Relaxed surfaces of YMoO3 (Pnma)

Miller indices refer to the conventional cell with roughly a = 5.9 Å, b = 8.1 Å, c = 5.5 Å. A slab's termination, or an adsorbate's site, needn't be the most stable one. Unless it was free, the lattice is the bulk crystal's, which may come from another functional.

A (121) slab with CH3 added as an adsorbate (1 C, 3 H, 12 Mo, 36 O and 12 Y atoms, net moment 3 μB), relaxed in r2SCAN+U with the first 20 atoms held:
64
Lattice="7.9475 0 0 -0.5231 11.1595 0 0 0 23.2679" pbc="T T F"
O 6.918 9.5 6.52
O 3.923 2.002 6.736
O -0.122 3.491 6.758
O 4.064 7.449 6.784
O 2.021 5.269 6.921
Y 2.027 2.956 7.395
Y 5.904 2.869 7.512
Mo -0.272 10.97 7.545
Mo 4.23 0.119 7.6
Mo 0.101 5.396 7.568
O 1.782 10.4 7.588
Mo 3.875 5.632 7.675
O 6.258 0.707 7.789
Y 5.948 8.141 7.76
Y 2.25 8.284 7.826
O 5.965 5.457 8.128
O 0.227 7.426 8.386
O 4.34 9.473 8.656
O 1.057 1.525 8.789
O 3.43 3.888 8.848
O 3.123 6.703 9.248
O 0.496 4.55 9.382
O 7.444 10.125 9.395
O 4.002 0.782 9.506
O 6.237 2.79 9.694
Y 6.172 0.234 10.107
Y 2.004 0.069 10.267
O 5.946 7.574 10.322
Mo 0.279 2.704 10.384
Mo 4.249 2.712 10.387
Mo -0.016 8.279 10.366
Mo 3.973 8.279 10.353
O 1.987 8.988 10.431
Y 6.497 5.368 10.494
Y 2.278 5.217 10.688
O 2.265 2.593 11.068
O 4.495 4.633 11.248
O 0.534 6.499 11.332
O 0.056 0.845 11.368
O 4.814 9.864 11.491
O 5.087 1.554 11.929
O 7.52 3.937 12.024
O 3.594 7.073 12.079
O -0.265 9.076 12.394
O 1.978 10.993 12.581
Y 1.995 8.468 12.842
Y 5.641 8.243 12.88
O 2.202 4.647 12.963
O 6.162 6.111 13.018
Mo 4.086 10.954 13.065
Y 2.548 2.526 13.245
Mo 4.22 5.234 13.153
Mo -0.123 11.124 13.169
Mo 0.204 5.556 13.323
Y 6.508 2.506 13.472
O 6.443 0.163 13.856
O 3.831 9.1 13.911
O 0.683 1.794 14.009
O 4.496 3.378 14.022
O 0.98 6.93 14.119
C 7.437 4.423 15.088
H 6.36 4.451 15.298
H -0.096 3.466 15.436
H -0.093 5.17 15.773

A (121) slab with CH3 added as an adsorbate (1 C, 3 H, 12 Mo, 36 O and 12 Y atoms, net moment 1 μB), relaxed in r2SCAN+U with the first 20 atoms held:
64
Lattice="7.9475 0 0 -0.5231 11.1595 0 0 0 23.2679" pbc="T T F"
O 6.918 9.5 6.52
O 3.923 2.002 6.736
O -0.122 3.491 6.758
O 4.064 7.449 6.784
O 2.021 5.269 6.921
Y 2.027 2.956 7.395
Y 5.904 2.869 7.512
Mo -0.272 10.97 7.545
Mo 4.23 0.119 7.6
Mo 0.101 5.396 7.568
O 1.782 10.4 7.588
Mo 3.875 5.632 7.675
O 6.258 0.707 7.789
Y 5.948 8.141 7.76
Y 2.25 8.284 7.826
O 5.965 5.457 8.128
O 0.227 7.426 8.386
O 4.34 9.473 8.656
O 1.057 1.525 8.789
O 3.43 3.888 8.848
O 3.119 6.691 9.247
O 0.481 4.561 9.386
O 7.428 10.111 9.388
O 3.985 0.791 9.511
O 6.195 2.738 9.71
Y 6.141 0.171 10.091
Y 1.997 0.063 10.259
O 1.98 9.002 10.325
Mo 0.253 2.709 10.388
Mo 4.199 2.72 10.402
O 5.955 7.591 10.363
Mo 0.001 8.29 10.353
Mo 3.963 8.298 10.364
Y 6.467 5.369 10.49
Y 2.302 5.194 10.671
O 2.231 2.642 11.119
O 4.472 4.661 11.249
O -0.025 0.855 11.358
O 0.532 6.487 11.36
O 4.776 9.88 11.492
O 7.402 3.911 11.966
O 4.777 1.61 12.104
O 3.593 7.156 12.092
O -0.218 9.184 12.335
O 2.011 11.024 12.564
Y 5.708 8.345 12.846
Y 1.963 8.452 12.946
O 2.24 4.728 13.005
Mo 4.258 5.378 13.149
O 6.197 6.233 13.088
Mo 0.443 0.062 13.153
Mo 0.293 5.625 13.211
Mo 4.001 11.023 13.242
Y 2.707 2.553 13.326
Y 6.437 2.527 13.382
O 6.402 0.209 13.736
O 0.67 1.947 13.927
O 3.858 9.228 13.94
O 4.664 3.616 14.072
O 1.022 7.12 14.226
C 3.819 0.804 15.144
H 2.741 0.973 15.317
H 4.347 1.687 15.517
H 3.535 11.153 15.835

A (121) slab with CH3 added as an adsorbate (1 C, 3 H, 12 Mo, 36 O and 12 Y atoms, net moment 3 μB), relaxed in r2SCAN+U with the first 20 atoms held:
64
Lattice="7.9475 0 0 -0.5231 11.1595 0 0 0 23.2679" pbc="T T F"
O 6.918 9.5 6.52
O 3.923 2.002 6.736
O -0.122 3.491 6.758
O 4.064 7.449 6.784
O 2.021 5.269 6.921
Y 2.027 2.956 7.395
Y 5.904 2.869 7.512
Mo -0.272 10.97 7.545
Mo 4.23 0.119 7.6
Mo 0.101 5.396 7.568
O 1.782 10.4 7.588
Mo 3.875 5.632 7.675
O 6.258 0.707 7.789
Y 5.948 8.141 7.76
Y 2.25 8.284 7.826
O 5.965 5.457 8.128
O 0.227 7.426 8.386
O 4.34 9.473 8.656
O 1.057 1.525 8.789
O 3.43 3.888 8.848
O 3.127 6.691 9.255
O 0.472 4.562 9.385
O 7.427 10.115 9.385
O 3.985 0.798 9.511
O 6.185 2.74 9.715
Y 6.142 0.163 10.094
Y 1.994 0.068 10.28
Mo -0.008 8.296 10.337
O 1.974 9 10.333
Mo 0.243 2.711 10.391
Mo 4.196 2.717 10.406
O 5.951 7.596 10.356
Mo 3.964 8.314 10.367
Y 6.462 5.372 10.494
Y 2.285 5.187 10.657
O 2.229 2.657 11.111
O 4.461 4.674 11.244
O 0.534 6.503 11.346
O -0.038 0.866 11.362
O 4.775 9.891 11.496
O 7.4 3.92 11.973
O 4.777 1.529 12.127
O 3.626 7.239 12.141
O -0.243 9.213 12.301
O 1.946 11.024 12.541
Y 5.723 8.383 12.83
Y 1.923 8.528 12.884
O 2.234 4.765 12.987
Mo 4.252 5.415 13.138
O 6.195 6.267 13.08
Mo 0.414 0.092 13.177
Mo 0.29 5.66 13.201
Y 2.676 2.577 13.323
Mo 3.985 11.06 13.3
Y 6.435 2.533 13.425
O 6.438 0.293 13.839
O 0.672 1.979 13.954
O 4.645 3.64 14.03
O 3.83 9.356 13.95
O 1.009 7.189 14.183
C 3.936 0.963 15.156
H 2.984 1.451 15.437
H 4.728 1.541 15.641
H 3.883 0.014 15.706

A (121) slab with CH3 added as an adsorbate (1 C, 3 H, 12 Mo, 36 O and 12 Y atoms, net moment 1 μB), relaxed in r2SCAN+U with the first 20 atoms held:
64
Lattice="7.9475 0 0 -0.5231 11.1595 0 0 0 23.2679" pbc="T T F"
O 6.918 9.5 6.52
O 3.923 2.002 6.736
O -0.122 3.491 6.758
O 4.064 7.449 6.784
O 2.021 5.269 6.921
Y 2.027 2.956 7.395
Y 5.904 2.869 7.512
Mo -0.272 10.97 7.545
Mo 4.23 0.119 7.6
Mo 0.101 5.396 7.568
O 1.782 10.4 7.588
Mo 3.875 5.632 7.675
O 6.258 0.707 7.789
Y 5.948 8.141 7.76
Y 2.25 8.284 7.826
O 5.965 5.457 8.128
O 0.227 7.426 8.386
O 4.34 9.473 8.656
O 1.057 1.525 8.789
O 3.43 3.888 8.848
O 3.136 6.701 9.256
O 0.489 4.563 9.375
O 7.448 10.115 9.404
O 3.983 0.786 9.502
O 6.214 2.771 9.681
Y 6.175 0.225 10.1
Y 1.979 0.071 10.275
Mo 0.258 2.709 10.371
Mo 4.23 2.713 10.375
O 5.951 7.581 10.388
Mo 0.008 8.286 10.383
Mo 3.955 8.291 10.393
O 1.985 9.016 10.376
Y 6.463 5.363 10.456
Y 2.296 5.205 10.658
O 2.247 2.673 11.068
O 4.475 4.648 11.249
O 0.039 0.877 11.395
O 0.48 6.448 11.366
O 4.811 9.875 11.5
O 5.052 1.5 11.881
O 7.387 3.899 11.953
O 3.576 7.12 12.135
O -0.194 9.136 12.37
O 2.472 0.067 12.62
Y 5.704 8.305 12.931
O 2.192 4.71 12.965
Mo 4.031 10.937 13.04
Y 1.951 8.407 13.133
Y 2.519 2.555 13.242
Mo 4.225 5.298 13.156
Mo 0.245 5.582 13.218
O 6.145 6.188 13.2
Y 6.447 2.463 13.304
Mo -0.074 11.112 13.292
O 6.519 0.002 13.699
O 0.588 1.91 13.993
O 4.534 3.385 13.98
O 3.881 9.15 13.975
O 1.016 6.982 14.309
C 0.654 10.178 15.129
H 0.239 9.184 15.329
H 1.733 10.106 15.314
H 0.275 10.863 15.892

A (121) slab with CH3 added as an adsorbate (1 C, 3 H, 12 Mo, 36 O and 12 Y atoms, net moment 1 μB), relaxed in r2SCAN+U with the first 20 atoms held:
64
Lattice="7.9475 0 0 -0.5231 11.1595 0 0 0 23.2679" pbc="T T F"
O 6.918 9.5 6.52
O 3.923 2.002 6.736
O -0.122 3.491 6.758
O 4.064 7.449 6.784
O 2.021 5.269 6.921
Y 2.027 2.956 7.395
Y 5.904 2.869 7.512
Mo -0.272 10.97 7.545
Mo 4.23 0.119 7.6
Mo 0.101 5.396 7.568
O 1.782 10.4 7.588
Mo 3.875 5.632 7.675
O 6.258 0.707 7.789
Y 5.948 8.141 7.76
Y 2.25 8.284 7.826
O 5.965 5.457 8.128
O 0.227 7.426 8.386
O 4.34 9.473 8.656
O 1.057 1.525 8.789
O 3.43 3.888 8.848
O 3.137 6.701 9.256
O 0.492 4.56 9.375
O 7.447 10.114 9.402
O 3.987 0.785 9.501
O 6.217 2.773 9.682
Y 6.176 0.221 10.102
Y 1.984 0.069 10.268
Mo 0.261 2.705 10.375
Mo 4.233 2.711 10.374
O 5.952 7.579 10.388
Mo 0.007 8.285 10.383
Mo 3.957 8.29 10.392
O 1.985 9.013 10.369
Y 6.467 5.359 10.458
Y 2.301 5.204 10.658
O 2.25 2.664 11.065
O 4.479 4.644 11.248
O 0.039 0.869 11.402
O 0.485 6.449 11.364
O 4.806 9.876 11.504
O 5.046 1.5 11.886
O 7.394 3.896 11.957
O 3.583 7.122 12.135
O -0.199 9.138 12.373
O 2.474 0.046 12.6
Y 5.701 8.303 12.933
O 2.2 4.702 12.963
Y 1.949 8.417 13.123
Mo 4.035 10.933 13.053
Y 2.537 2.549 13.239
Mo 4.233 5.297 13.154
Mo 0.255 5.578 13.214
O 6.154 6.183 13.194
Y 6.457 2.449 13.303
Mo -0.057 11.109 13.299
O 6.53 0.006 13.701
O 0.609 1.907 13.993
O 4.552 3.388 13.979
O 3.878 9.152 13.982
O 1.041 6.976 14.299
C 0.774 10.256 15.135
H 0.867 9.172 15.293
H 1.707 10.734 15.449
H 0.01 10.579 15.854

A (121) slab with CH3 added as an adsorbate (1 C, 3 H, 12 Mo, 36 O and 12 Y atoms, net moment 3 μB), relaxed in r2SCAN+U with the first 20 atoms held:
64
Lattice="7.9475 0 0 -0.5231 11.1595 0 0 0 23.2679" pbc="T T F"
O 6.918 9.5 6.52
O 3.923 2.002 6.736
O -0.122 3.491 6.758
O 4.064 7.449 6.784
O 2.021 5.269 6.921
Y 2.027 2.956 7.395
Y 5.904 2.869 7.512
Mo -0.272 10.97 7.545
Mo 4.23 0.119 7.6
Mo 0.101 5.396 7.568
O 1.782 10.4 7.588
Mo 3.875 5.632 7.675
O 6.258 0.707 7.789
Y 5.948 8.141 7.76
Y 2.25 8.284 7.826
O 5.965 5.457 8.128
O 0.227 7.426 8.386
O 4.34 9.473 8.656
O 1.057 1.525 8.789
O 3.43 3.888 8.848
O 3.141 6.697 9.257
O 0.504 4.58 9.373
O 7.442 10.113 9.409
O 3.972 0.783 9.502
O 6.215 2.777 9.684
Y 6.168 0.22 10.099
Y 1.954 0.077 10.281
O 1.987 9.022 10.316
Mo 0.267 2.72 10.361
Mo 4.23 2.704 10.374
O 5.955 7.584 10.43
Mo 0.024 8.277 10.382
Mo 3.947 8.287 10.396
Y 6.475 5.37 10.455
Y 2.314 5.207 10.672
O 2.253 2.647 11.075
O 4.491 4.639 11.245
O -0.026 0.927 11.39
O 0.506 6.446 11.38
O 4.782 9.877 11.504
O 5.011 1.471 11.917
O 7.41 3.912 11.946
O 3.569 7.111 12.137
O -0.138 9.072 12.374
O 2.45 0.019 12.622
Y 5.74 8.295 12.909
O 2.228 4.681 12.984
Mo 4.027 10.883 13.071
Y 6.539 2.416 13.221
Y 2.611 2.541 13.243
Mo 4.267 5.292 13.155
Mo 0.273 5.56 13.226
O 6.179 6.181 13.192
Y 1.931 8.373 13.193
Mo -0.038 11.054 13.32
O 6.102 10.91 13.657
O 4.653 3.388 13.947
O 0.686 1.851 13.97
O 3.892 9.127 13.993
O 1.042 6.928 14.36
C 0.833 10.345 15.198
H 1.35 9.385 15.375
H 1.47 11.126 15.635
H -0.051 10.294 15.85

A (121) slab with CH3 added as an adsorbate (1 C, 3 H, 12 Mo, 36 O and 12 Y atoms, net moment 1 μB), relaxed in r2SCAN+U with the first 20 atoms held:
64
Lattice="7.9475 0 0 -0.5231 11.1595 0 0 0 23.2679" pbc="T T F"
O 6.918 9.5 6.52
O 3.923 2.002 6.736
O -0.122 3.491 6.758
O 4.064 7.449 6.784
O 2.021 5.269 6.921
Y 2.027 2.956 7.395
Y 5.904 2.869 7.512
Mo -0.272 10.97 7.545
Mo 4.23 0.119 7.6
Mo 0.101 5.396 7.568
O 1.782 10.4 7.588
Mo 3.875 5.632 7.675
O 6.258 0.707 7.789
Y 5.948 8.141 7.76
Y 2.25 8.284 7.826
O 5.965 5.457 8.128
O 0.227 7.426 8.386
O 4.34 9.473 8.656
O 1.057 1.525 8.789
O 3.43 3.888 8.848
O 3.13 6.725 9.246
O 0.457 4.604 9.397
O -0.472 10.155 9.407
O 3.965 0.755 9.519
O 6.196 2.769 9.679
Y 6.149 0.19 10.1
O 5.969 7.586 10.129
Y 1.97 0.076 10.307
Mo -0.007 8.316 10.34
Mo 4.213 2.718 10.38
Mo 0.238 2.752 10.355
Y 6.375 5.397 10.439
Mo 4.01 8.266 10.428
O 2.013 9.027 10.511
Y 2.3 5.241 10.682
O 2.212 2.802 11.104
O 4.455 4.609 11.217
O 0.012 0.926 11.387
O 0.456 6.519 11.39
O 4.977 9.769 11.569
O 5.105 1.475 11.862
O 7.393 3.952 11.975
O 3.375 6.939 12.028
O -0.123 9.332 12.236
O 2.52 0.306 12.696
O 5.965 6.302 12.991
Y 1.87 8.317 12.971
Mo 3.992 10.892 12.968
O 2.072 4.887 13.097
Mo 0.401 0.095 13.187
Mo 4.156 5.47 13.248
Mo 0.05 5.723 13.202
Y 6.355 2.542 13.251
Y 2.366 2.696 13.272
Y 5.988 8.558 13.314
O 5.927 10.892 13.819
O 4.424 3.58 13.854
O 3.693 9.111 13.86
O 0.44 1.999 14.032
O 0.237 7.457 14.159
C 3.897 6.34 15.225
H 4.455 7.256 15.445
H 2.848 6.558 15.455
H 4.232 5.577 15.936

A (121) slab with CH3 added as an adsorbate (1 C, 3 H, 12 Mo, 36 O and 12 Y atoms, net moment 1 μB), relaxed in r2SCAN+U with the first 20 atoms held:
64
Lattice="7.9475 0 0 -0.5231 11.1595 0 0 0 23.2679" pbc="T T F"
O 6.918 9.5 6.52
O 3.923 2.002 6.736
O -0.122 3.491 6.758
O 4.064 7.449 6.784
O 2.021 5.269 6.921
Y 2.027 2.956 7.395
Y 5.904 2.869 7.512
Mo -0.272 10.97 7.545
Mo 4.23 0.119 7.6
Mo 0.101 5.396 7.568
O 1.782 10.4 7.588
Mo 3.875 5.632 7.675
O 6.258 0.707 7.789
Y 5.948 8.141 7.76
Y 2.25 8.284 7.826
O 5.965 5.457 8.128
O 0.227 7.426 8.386
O 4.34 9.473 8.656
O 1.057 1.525 8.789
O 3.43 3.888 8.848
O 3.104 6.687 9.239
O 0.49 4.548 9.384
O 7.438 10.12 9.399
O 3.987 0.787 9.508
O 6.208 2.748 9.703
Y 6.124 0.155 10.096
Y 2.002 0.059 10.248
O 5.959 7.583 10.293
O 1.983 9 10.344
Mo 0.261 2.706 10.39
Mo 4.211 2.721 10.384
Mo 0.002 8.287 10.358
Mo 3.967 8.279 10.361
Y 6.47 5.374 10.483
Y 2.308 5.201 10.677
O 2.245 2.61 11.123
O 4.477 4.649 11.247
O 0.509 6.463 11.348
O 7.9 0.859 11.38
O 4.763 9.85 11.498
O 7.4 3.892 11.981
O 4.857 1.614 12.054
O 3.558 7.106 12.056
O -0.21 9.226 12.353
O 1.895 11.017 12.564
Y 5.68 8.386 12.938
O 2.241 4.695 13.02
Y 2.017 8.443 12.986
Mo 0.425 0.022 13.139
Mo 4.261 5.381 13.138
O 6.19 6.253 13.069
Mo 0.283 5.624 13.21
Mo 3.973 11.005 13.207
Y 2.785 2.523 13.305
Y 6.431 2.494 13.333
O 6.023 11.128 13.711
O 0.709 1.799 13.872
O 4.708 3.601 14.033
O 3.867 9.092 13.98
O 1 7.109 14.226
C 3.806 0.828 15.129
H 2.723 0.936 15.332
H 4.288 1.725 15.534
H 4.094 0.007 15.791

A (121) slab with CH3 added as an adsorbate (1 C, 3 H, 12 Mo, 36 O and 12 Y atoms, net moment 1 μB), relaxed in r2SCAN+U with the first 20 atoms held:
64
Lattice="7.9475 0 0 -0.5231 11.1595 0 0 0 23.2679" pbc="T T F"
O 6.918 9.5 6.52
O 3.923 2.002 6.736
O -0.122 3.491 6.758
O 4.064 7.449 6.784
O 2.021 5.269 6.921
Y 2.027 2.956 7.395
Y 5.904 2.869 7.512
Mo -0.272 10.97 7.545
Mo 4.23 0.119 7.6
Mo 0.101 5.396 7.568
O 1.782 10.4 7.588
Mo 3.875 5.632 7.675
O 6.258 0.707 7.789
Y 5.948 8.141 7.76
Y 2.25 8.284 7.826
O 5.965 5.457 8.128
O 0.227 7.426 8.386
O 4.34 9.473 8.656
O 1.057 1.525 8.789
O 3.43 3.888 8.848
O 3.13 6.707 9.243
O 0.483 4.561 9.393
O 7.428 10.122 9.39
O 3.996 0.782 9.508
O 6.224 2.781 9.695
Y 6.165 0.228 10.105
Y 1.999 0.063 10.271
Mo 0.266 2.698 10.387
Mo 4.238 2.71 10.391
O 5.947 7.565 10.37
Mo -0.009 8.286 10.363
Mo 3.968 8.285 10.363
O 1.987 8.997 10.392
Y 6.499 5.356 10.511
Y 2.283 5.228 10.656
O 2.254 2.615 11.073
O 4.474 4.635 11.255
O 0.042 0.839 11.364
O 0.577 6.538 11.354
O 4.811 9.869 11.494
O 5.034 1.567 11.963
O 7.466 3.875 12.015
O 3.595 7.066 12.078
O -0.272 9.112 12.37
O 1.97 11.029 12.599
Y 5.658 8.234 12.87
Y 1.957 8.415 12.894
O 2.121 4.674 12.98
O 6.19 6.072 13.033
Mo 4.081 10.936 13.081
Y 2.562 2.493 13.232
Mo 4.191 5.248 13.151
Mo -0.127 11.14 13.174
Mo 0.203 5.519 13.323
Y 6.483 2.503 13.491
O 6.435 0.193 13.866
O 3.857 9.079 13.909
O 0.681 1.826 14
O 4.477 3.416 14.037
O 0.916 7.021 14.165
C 7.554 4.504 15.201
H 6.481 4.273 15.315
H 0.192 3.634 15.513
H -0.219 5.281 15.951

A (121) slab with CH3 added as an adsorbate (1 C, 3 H, 12 Mo, 36 O and 12 Y atoms, net moment 1 μB), relaxed in r2SCAN+U with the first 20 atoms held:
64
Lattice="7.9475 0 0 -0.5231 11.1595 0 0 0 23.2679" pbc="T T F"
O 6.918 9.5 6.52
O 3.923 2.002 6.736
O -0.122 3.491 6.758
O 4.064 7.449 6.784
O 2.021 5.269 6.921
Y 2.027 2.956 7.395
Y 5.904 2.869 7.512
Mo -0.272 10.97 7.545
Mo 4.23 0.119 7.6
Mo 0.101 5.396 7.568
O 1.782 10.4 7.588
Mo 3.875 5.632 7.675
O 6.258 0.707 7.789
Y 5.948 8.141 7.76
Y 2.25 8.284 7.826
O 5.965 5.457 8.128
O 0.227 7.426 8.386
O 4.34 9.473 8.656
O 1.057 1.525 8.789
O 3.43 3.888 8.848
O 3.12 6.691 9.248
O 0.482 4.561 9.386
O 7.429 10.112 9.389
O 3.984 0.791 9.511
O 6.195 2.738 9.71
Y 6.141 0.172 10.091
Y 1.998 0.063 10.259
O 1.98 9.002 10.325
Mo 0.253 2.709 10.389
Mo 4.199 2.72 10.402
O 5.955 7.59 10.364
Mo 0.001 8.29 10.353
Mo 3.963 8.299 10.364
Y 6.468 5.369 10.489
Y 2.302 5.195 10.671
O 2.231 2.637 11.12
O 4.473 4.662 11.248
O -0.028 0.856 11.362
O 0.532 6.487 11.36
O 4.774 9.881 11.493
O 7.403 3.912 11.966
O 4.779 1.607 12.103
O 3.592 7.156 12.092
O -0.218 9.182 12.336
O 2.012 11.021 12.563
Y 5.706 8.347 12.847
Y 1.962 8.452 12.947
O 2.242 4.725 13.004
Mo 4.26 5.379 13.148
O 6.198 6.236 13.087
Mo 0.444 0.06 13.154
Mo 0.293 5.625 13.21
Mo 4.002 11.022 13.243
Y 2.71 2.552 13.328
Y 6.441 2.524 13.379
O 6.404 0.203 13.736
O 0.671 1.945 13.929
O 3.854 9.227 13.943
O 4.673 3.617 14.068
O 1.024 7.117 14.227
C 3.793 0.794 15.139
H 2.704 0.887 15.287
H 4.253 1.715 15.513
H 4.085 0.006 15.837

A (121) slab (12 Mo, 36 O and 12 Y atoms), relaxed in r2SCAN+U with the first 20 atoms held:
60
Lattice="7.9475 0 0 -0.5231 11.1595 0 0 0 23.2679" pbc="T T F"
O 6.918 9.5 6.52
O 3.923 2.002 6.736
O -0.122 3.491 6.758
O 4.064 7.449 6.784
O 2.021 5.269 6.921
Y 2.027 2.956 7.395
Y 5.904 2.869 7.512
Mo -0.272 10.97 7.545
Mo 4.23 0.119 7.6
Mo 0.101 5.396 7.568
O 1.782 10.4 7.588
Mo 3.875 5.632 7.675
O 6.258 0.707 7.789
Y 5.948 8.141 7.76
Y 2.25 8.284 7.826
O 5.965 5.457 8.128
O 0.227 7.426 8.386
O 4.34 9.473 8.656
O 1.057 1.525 8.789
O 3.43 3.888 8.848
O 3.114 6.691 9.248
O 0.484 4.553 9.378
O 7.443 10.124 9.399
O 3.983 0.788 9.512
O 6.196 2.759 9.703
Y 6.141 0.173 10.103
Y 1.993 0.07 10.278
O 5.96 7.571 10.318
Mo 0.246 2.709 10.384
Mo 4.208 2.72 10.392
Mo -0.004 8.295 10.362
Mo 3.976 8.292 10.367
O 1.985 9.009 10.387
Y 6.465 5.364 10.471
Y 2.294 5.193 10.657
O 2.23 2.648 11.097
O 4.469 4.661 11.254
O 0.515 6.478 11.347
O -0.028 0.867 11.382
O 4.835 9.839 11.472
O 7.406 3.917 11.966
O 4.844 1.591 12.054
O 3.624 7.173 12.127
O -0.228 9.191 12.355
O 1.994 11.089 12.603
Y 5.692 8.356 12.888
O 2.23 4.738 12.979
Y 1.968 8.487 12.95
O 6.185 6.237 13.123
Mo 0.438 0.077 13.183
Mo 4.252 5.368 13.154
Mo 0.284 5.641 13.206
Y 2.663 2.574 13.276
Mo 4.034 11.057 13.254
Y 6.44 2.543 13.39
O 6.416 0.265 13.812
O 0.684 1.959 13.969
O 3.825 9.263 13.968
O 4.607 3.555 14.069
O 1.03 7.125 14.216
